Relaxed structures from a DFT study of an O vacancy near the interface of amorphous HfO2 on amorphous InGaZn4O7

They can include metastable forms and reference structures, such as a clean host or a free molecule. Learned potentials proposed many of the starting structures, and made any amorphous part.

A periodic cell (Ga22Hf80In22O313Zn88, charge +1, net moment 1 μB), relaxed in HSE06:
525
Lattice="11 11 0 -11 11 0 0 0 26.5684" pbc="T T T"
O 4.384 8.638 0.147
O -6.625 8.634 0.159
O -0.05 7.119 0.525
O 2.964 6.483 0.636
O -0.05 18.126 0.551
O 2.947 17.496 0.661
O -1.278 9.501 0.841
In 1.477 2.519 0.865
O -4.233 8.976 0.924
O 6.773 8.98 0.918
In 1.471 13.509 0.857
O -1.281 20.51 0.875
Zn -3.651 7.111 1.113
Zn 0.175 10.784 1.057
Zn -3.652 18.114 1.13
Zn 0.164 21.801 1.065
O -4.828 5.56 1.311
O -4.821 16.554 1.313
Zn -5.084 12.806 1.437
Zn 5.911 12.808 1.429
O 1.29 4.485 1.461
Zn -8.14 8.378 1.479
Zn 2.869 8.374 1.463
O -9.129 9.984 1.483
O 1.872 9.972 1.508
O -5.833 10.997 1.52
O 5.167 10.997 1.513
O 1.287 15.472 1.47
In -3.003 10.506 1.569
In 7.991 10.513 1.583
O -0.128 1.593 2.022
Zn 4.43 6.03 1.971
O -0.127 12.581 2.013
Zn 4.427 17.038 1.978
Zn -0.818 7.917 2.174
Zn -7.675 11.08 2.181
Zn 3.326 11.078 2.182
Zn -0.822 18.928 2.192
O -3.168 12.436 2.265
O 7.826 12.441 2.282
Zn -5.456 9.156 2.53
Zn 5.541 9.16 2.521
O -8.366 12.882 2.482
O 2.633 12.879 2.477
O -5.6 14.248 2.58
O 5.397 14.251 2.569
O -2.099 4.129 2.686
Zn -4.08 4.383 2.704
O -2.097 15.126 2.684
Zn -4.076 15.379 2.706
Ga -1.693 2.37 2.771
O -2.558 7.249 2.778
Ga -1.689 13.366 2.762
O -2.561 18.251 2.79
O -6.761 7.815 2.888
O 4.241 7.811 2.874
Zn 1.48 5.181 3.212
Zn 1.483 16.178 3.216
O 3.462 5.43 3.609
O 0.122 6.518 3.649
O -3.935 9.968 3.573
O 7.059 9.965 3.575
O 3.464 16.428 3.614
Zn 0.993 1.862 3.73
Zn 0.994 12.857 3.725
In -7.252 14.227 3.745
In 3.748 14.225 3.739
O 0.124 17.513 3.656
O -0.729 9.179 3.906
O -0.725 20.177 3.916
O -6.997 10.581 4.018
O 4.005 10.578 4.018
In -1.945 5.708 4.127
In -1.944 16.706 4.127
O 1.736 3.546 4.435
Zn -2.77 8.673 4.42
Zn 8.227 8.68 4.435
Zn -5.202 11.241 4.403
Zn 5.797 11.245 4.401
O 1.738 14.539 4.437
O -1.029 1.887 4.502
O -1.029 12.886 4.495
O -3.899 4.892 4.621
Ga 3.632 7.053 4.605
O 2.199 8.355 4.585
O -3.897 15.888 4.623
Ga 3.629 18.049 4.616
O 2.199 19.358 4.591
Zn -0.846 10.947 4.724
Zn 10.158 10.949 4.727
Ga 0.41 7.96 4.769
Ga 0.413 18.955 4.775
O -5.968 13.089 5.039
O 5.035 13.092 5.037
O -9.708 11.315 5.099
O 1.291 11.312 5.098
Ga -8.251 10.036 5.177
Ga 2.747 10.033 5.173
Zn -4.618 14.379 5.503
Zn 6.385 14.382 5.502
O -2.702 7.199 5.67
O -5.933 7.401 5.705
O 5.067 7.403 5.696
O -2.705 18.196 5.673
Zn 1.066 4.694 5.921
O -0.936 4.972 5.865
Zn 1.066 15.69 5.917
O -0.935 15.966 5.861
Zn -1.413 3.073 6.102
Zn -4.458 6.16 6.085
O -2.078 10.431 6.121
O 8.912 10.42 6.11
Zn -1.414 14.069 6.098
Zn -4.462 17.157 6.082
O 2.402 6.095 6.277
O 2.405 17.096 6.269
O -4.972 10.867 6.391
O 6.025 10.868 6.39
O 0.099 7.942 6.574
O 0.098 18.934 6.578
Ga 1.205 1.355 6.656
Zn 5.376 8.998 6.747
Ga 1.211 12.353 6.654
O -3.213 13.433 6.744
O 7.789 13.434 6.742
Zn -5.619 8.997 6.753
Zn -6.312 12.328 6.776
Zn 4.694 12.335 6.777
O 0.481 2.998 6.932
O -7.691 9.51 6.89
O 3.303 9.505 6.887
Ga -3.294 11.523 6.946
Ga 7.705 11.523 6.937
O 0.481 13.993 6.93
O -5.62 15.528 6.903
O 5.388 15.531 6.904
In -1.515 6.574 7.328
In -1.519 17.566 7.322
Zn -0.797 9.572 7.364
O -8.13 12.137 7.414
O 2.876 12.138 7.414
Zn -0.801 20.567 7.355
Zn 3.722 5.305 7.502
Zn 3.728 16.308 7.494
Zn 2.008 18.668 7.549
Zn 2.008 7.666 7.552
O 0.139 0.289 7.716
O 0.162 11.282 7.727
O -3.334 5.538 8.008
O -3.34 16.528 7.998
O -4.633 8.358 8.366
O 6.359 8.352 8.36
In -4.389 14.663 8.422
In 6.616 14.672 8.426
Ga -8.325 10.466 8.474
Ga 2.679 10.465 8.471
O -5.746 13.039 8.515
O 5.262 13.044 8.52
Zn 0.65 3.899 8.726
O 7.723 11.273 8.746
Zn 0.664 14.897 8.72
O -0.305 16.579 8.746
O -1.588 19.396 8.748
O -0.287 5.602 8.756
O -1.579 8.4 8.759
O -3.276 11.276 8.757
O 2.619 4.156 8.917
O 3.512 6.899 8.868
O 1.503 9.076 8.873
O 2.63 15.158 8.908
O 3.508 17.905 8.859
O 1.489 20.085 8.856
Zn -7.667 13.363 9.216
Zn 3.344 13.365 9.215
Ga 0.259 0.924 9.445
Zn -6.351 8.369 9.45
Zn 4.648 8.37 9.45
Ga 0.273 11.93 9.452
In -4.242 6.472 9.62
O -6.798 10.261 9.608
O 4.217 10.264 9.593
Zn -5.243 11.532 9.597
Zn 5.776 11.529 9.591
In -4.256 17.462 9.598
O -0.313 2.593 9.81
In -3.274 9.355 9.795
In 7.727 9.352 9.784
O -8.944 11.78 9.84
O 2.072 11.778 9.844
O -0.285 13.6 9.823
O -5.64 15.911 10.056
O 5.368 15.918 10.056
In -0.044 8.936 10.288
In -0.054 19.937 10.274
O -0.84 10.875 10.403
O 10.14 10.872 10.395
Zn -2.744 12.363 10.435
Zn 8.282 12.37 10.421
O -3.627 14.132 10.418
O 7.384 14.136 10.421
In 3.324 16.526 10.449
In 3.314 5.52 10.46
Ga -0.707 5.938 10.484
Ga -0.72 16.925 10.471
O -2.556 6.137 10.901
O -4.948 7.999 10.859
O 6.08 7.99 10.857
O -2.57 17.126 10.888
O -4.092 10.987 11.087
O 6.937 10.994 11.086
O -6.934 13.098 11.063
O 4.067 13.111 11.071
O 0.506 18.137 11.1
O 0.508 7.147 11.154
Zn -5.433 14.354 11.355
Zn 5.576 14.359 11.353
O -2.065 8.887 11.493
In -7.666 10.997 11.53
In 3.345 10.998 11.522
O -2.07 19.872 11.486
Zn -2.561 4.283 11.637
Zn -2.585 15.279 11.64
O -0.566 4.566 11.731
O -0.588 15.572 11.744
Zn -0.226 2.64 11.759
Zn -0.247 13.636 11.771
O -9.389 9.82 11.956
O 1.631 9.827 11.989
O 2.301 4.63 12.101
O 3.719 6.911 12.106
O 2.301 15.628 12.076
O 3.709 17.906 12.113
Zn 2.068 7.973 12.225
Zn -1.539 10.628 12.238
Zn 9.427 10.617 12.235
Zn 2.05 18.964 12.177
O -1.923 12.605 12.296
O 9.099 12.603 12.298
Zn -8.252 13.708 12.409
Zn 2.714 13.695 12.38
Ga 5.17 7.975 12.527
Zn -2.711 18.386 12.512
Zn -2.667 7.406 12.554
Ga -5.828 7.961 12.554
O -6.295 9.75 12.613
O 4.732 9.761 12.554
Zn -4.617 10.778 12.926
Zn 6.378 10.803 12.921
O 1.022 1.853 12.974
O 1.005 12.867 12.995
Zn 0.561 5.48 13.091
Zn 0.623 16.427 13.051
O -5.875 14.985 13.184
O 5.158 15.021 13.182
O 6.512 7.017 13.427
O -4.445 7.052 13.413
O 3.709 11.938 13.483
O -7.317 11.953 13.476
O -2.799 4.117 13.581
Zn 3.487 5.163 13.623
O -2.834 15.115 13.577
Zn 3.504 16.144 13.616
Zn -9.952 10.851 13.687
Zn 1.073 10.884 13.714
O -4.461 12.607 13.792
O 6.545 12.627 13.776
Ga 8.267 13.282 13.833
O 1.361 18.123 13.785
Zn -4.488 5.118 13.932
O -1.407 6.68 13.896
O 1.478 7.117 13.864
O -0.77 9.965 13.881
Ga -2.741 13.275 13.854
O -0.814 20.97 13.889
Zn -4.545 16.056 13.995
O -1.596 17.744 13.995
O -3.853 9.587 14.29
O 7.138 9.618 14.317
Zn -0.263 19.116 14.342
Zn -0.185 8.127 14.355
O 2.941 14.228 14.376
O 2.939 3.239 14.454
Zn -6.925 10.249 14.611
Zn 4.071 10.309 14.606
Hf 4.797 13.272 14.637
O -0.077 4.281 14.668
Hf -6.211 13.21 14.659
O -0.086 15.321 14.66
O -6.49 8.195 14.75
O 4.535 8.333 14.756
O -8.821 9.721 14.906
Hf 1.108 2.677 14.956
O 2.187 9.752 14.974
Hf 1.132 13.735 14.989
O -1.699 12.504 15.162
O 9.272 12.545 15.192
Hf -2.257 10.306 15.342
Hf -1.719 5.29 15.361
Hf 6.534 7.832 15.423
Hf 8.739 10.325 15.393
Hf -1.76 16.259 15.35
O 3.09 16.759 15.449
Hf 2.563 18.71 15.432
O 3.285 5.812 15.485
Hf 2.638 7.756 15.525
Hf -4.506 7.851 15.515
O -3.748 5.903 15.601
O -10.055 11.849 15.594
O 0.967 11.906 15.614
O -3.899 16.849 15.697
O -6.207 11.671 16.016
O 4.843 11.75 16.024
O -2.517 8.337 16.084
O -5.918 14.715 16.072
O 5.059 14.758 16.054
O 0.671 7.951 16.202
O 8.345 8.418 16.225
O -2.794 14.705 16.206
O 0.633 18.931 16.178
O -2.802 3.809 16.288
O -0.762 10.014 16.615
O -3.429 11.422 16.567
O 7.591 11.417 16.641
O -0.749 20.972 16.616
O 1.777 3.283 16.808
O 1.835 14.338 16.82
Hf -9.691 10.267 16.862
Hf 1.282 10.331 16.893
O -5.635 6.538 17.025
O -5.113 9.082 17.024
Hf 3.354 4.526 17.063
O 5.458 7.498 17.083
Hf 3.374 15.652 17.145
O -1.238 17.049 17.128
O -1.175 6.049 17.161
O -8.096 8.764 17.195
Hf -2.206 13.012 17.184
Hf 8.786 13.099 17.188
Hf -4.452 4.709 17.338
O 2.832 8.853 17.312
Hf -0.923 8.067 17.447
Hf -4.356 15.491 17.417
Hf -0.907 19.043 17.499
Hf -5.131 11.052 17.67
Hf 5.912 11.595 17.767
O -0.748 3.503 18.014
O -0.751 14.512 18.028
O -9.062 11.699 18.067
O 1.959 11.744 18.091
O 2.991 6.186 18.218
Hf -6.525 7.921 18.194
O 7.069 13.598 18.174
O -0.865 1.03 18.322
O -0.821 12.03 18.31
O -3.748 13.742 18.293
O 2.972 17.246 18.339
Hf 0.899 2.286 18.518
Hf 4.215 7.948 18.472
Hf 0.914 13.336 18.531
O 4.861 15.249 18.528
O -6.127 15.303 18.476
O 0.334 20.403 18.645
O -3.351 5.676 18.715
O 0.25 9.432 18.682
O 4.936 10.011 18.719
O -3.361 16.645 18.696
O -2.286 8.634 18.894
O -6.275 9.879 18.963
O -3.504 11.236 19.044
O -2.235 19.671 18.964
O 2.327 3.785 19.192
Hf -1.473 5.081 19.155
O 7.463 11.269 19.153
O -5.914 12.489 19.201
O 2.299 14.833 19.245
Hf -1.471 16.081 19.177
O 5.044 12.598 19.301
O 0.279 17.875 19.32
O 0.398 6.916 19.376
Hf -1.62 10.569 19.571
Hf 9.339 10.621 19.604
O -5.355 7.445 19.849
O 5.678 7.463 19.887
Hf 1.869 5.65 20.062
Hf -6.799 14.22 20.087
Hf 1.82 16.709 20.093
Hf 4.152 14.303 20.169
O -2.334 3.549 20.253
Hf -3.34 7.736 20.345
Hf -3.777 12.931 20.345
O -2.333 14.569 20.338
O 2.901 7.587 20.416
Hf 7.668 7.762 20.375
Hf 1.071 8.739 20.357
Hf 7.208 12.979 20.421
Hf 1.051 19.789 20.381
O 0.633 2.004 20.523
O 2.441 10.27 20.481
Hf -6.667 10.972 20.542
Hf 4.367 10.952 20.472
O 0.652 12.995 20.53
O -8.623 10.329 20.555
O 2.735 18.597 20.627
O -0.059 4.68 20.692
O -0.071 15.68 20.721
O -2.023 6.389 20.884
O -1.996 12.075 20.868
O 8.988 12.105 20.922
O -2.053 17.384 20.907
O -0.074 10.336 21.061
O -5.085 14.407 21.084
O 5.908 14.472 21.115
O -0.136 21.35 21.07
O 3.583 4.997 21.165
O 3.343 12.62 21.179
O -7.674 12.678 21.175
O 3.567 16.061 21.206
O -2.578 9.479 21.258
O 8.335 9.525 21.323
O -4.867 11.511 21.436
O 6.099 11.551 21.472
Hf -0.978 2.741 21.564
Hf -0.974 13.713 21.568
Hf -6.329 7.412 21.677
Hf 4.726 7.378 21.707
O 4.73 9.45 21.815
Hf 1.603 11.664 21.823
O -6.345 9.47 21.916
Hf -9.423 11.715 21.85
O -0.049 8.01 22.066
O -0.08 19.001 22.067
O 1.436 6.01 22.239
O 6.702 8.003 22.229
O -4.316 8.056 22.184
O 1.379 16.965 22.308
Hf -0.771 5.915 22.429
Hf -0.789 16.89 22.447
O -5.252 5.93 22.636
O -3.156 13.521 22.645
O 7.836 13.576 22.62
O 5.737 5.874 22.656
Hf -1.152 9.885 22.824
Hf -4.508 10.091 22.806
Hf 6.54 10.08 22.778
O -0.149 1.2 22.94
Hf 9.86 9.885 22.87
O -0.133 12.153 22.933
O 1.749 3.327 22.997
O -9.377 9.749 23.002
O 1.74 9.718 22.975
O 1.761 14.324 23.004
Hf -4.448 15.065 22.96
Hf 6.538 15.117 22.978
Hf 2.986 4.733 23.136
O -0.706 3.979 23.159
O -0.709 14.942 23.175
Hf 2.967 15.757 23.171
O 3.542 7.299 23.34
O -2.729 5.533 23.404
O -2.726 16.512 23.429
O 3.532 18.247 23.355
Hf 1.506 7.735 23.493
O -2.752 10.9 23.538
Hf 1.504 18.733 23.466
O 8.262 10.925 23.555
O -6.374 14.495 23.621
O 4.62 14.522 23.628
O -2.198 8.313 23.801
O -8.647 12.025 23.783
O 2.351 12.022 23.769
O -2.194 19.32 23.829
Hf -3.904 7.106 24.104
Hf -3.888 18.085 24.137
O -5.285 11.582 24.224
O 5.73 11.59 24.229
O -0.071 6.721 24.445
Hf 0.553 2.496 24.495
O -5.014 8.884 24.533
O 5.999 8.891 24.521
Hf 0.568 13.474 24.479
O -0.06 17.744 24.469
O -0.169 9.626 24.664
Hf -3.237 12.516 24.664
Hf 7.748 12.532 24.675
O -0.212 20.68 24.737
O 2.44 5.722 24.836
Hf 4.058 12.912 24.845
Zn -1.85 4.176 24.869
Hf -6.95 12.915 24.865
O -3.805 14.587 24.945
O 7.199 14.609 24.948
Zn -1.842 15.143 24.883
O 2.445 16.701 24.891
Hf -9.161 10.457 25.003
Hf 1.861 10.451 24.984
O -1.46 2.128 25.073
O -1.448 13.098 25.078
O -5.422 6.128 25.243
O 5.585 6.13 25.259
O 2.156 8.434 25.29
O 2.16 19.442 25.262
Hf -7.103 7.191 25.485
Hf 3.908 7.199 25.473
O 2.409 2.926 25.618
Hf -1.157 8.11 25.633
O 2.412 13.897 25.618
O -0.01 4.128 25.713
O 3.669 11.048 25.741
O -0.002 15.109 25.72
Hf -1.153 19.117 25.661
O -7.341 11.054 25.756
O -2.814 7.008 25.902
O -2.805 18.002 25.926
O 0.813 0.907 26.043
O 0.818 11.875 26.03
Hf -5.46 10.194 26.108
Hf 5.553 10.2 26.094
O -3.706 11.372 26.295
O 7.301 11.389 26.306
O 5.158 13.599 26.339
Zn -5.077 15.415 26.263
Zn 5.915 15.421 26.263
Hf 1.1 5.648 26.405
O -5.849 13.602 26.355
Hf 1.085 16.645 26.425
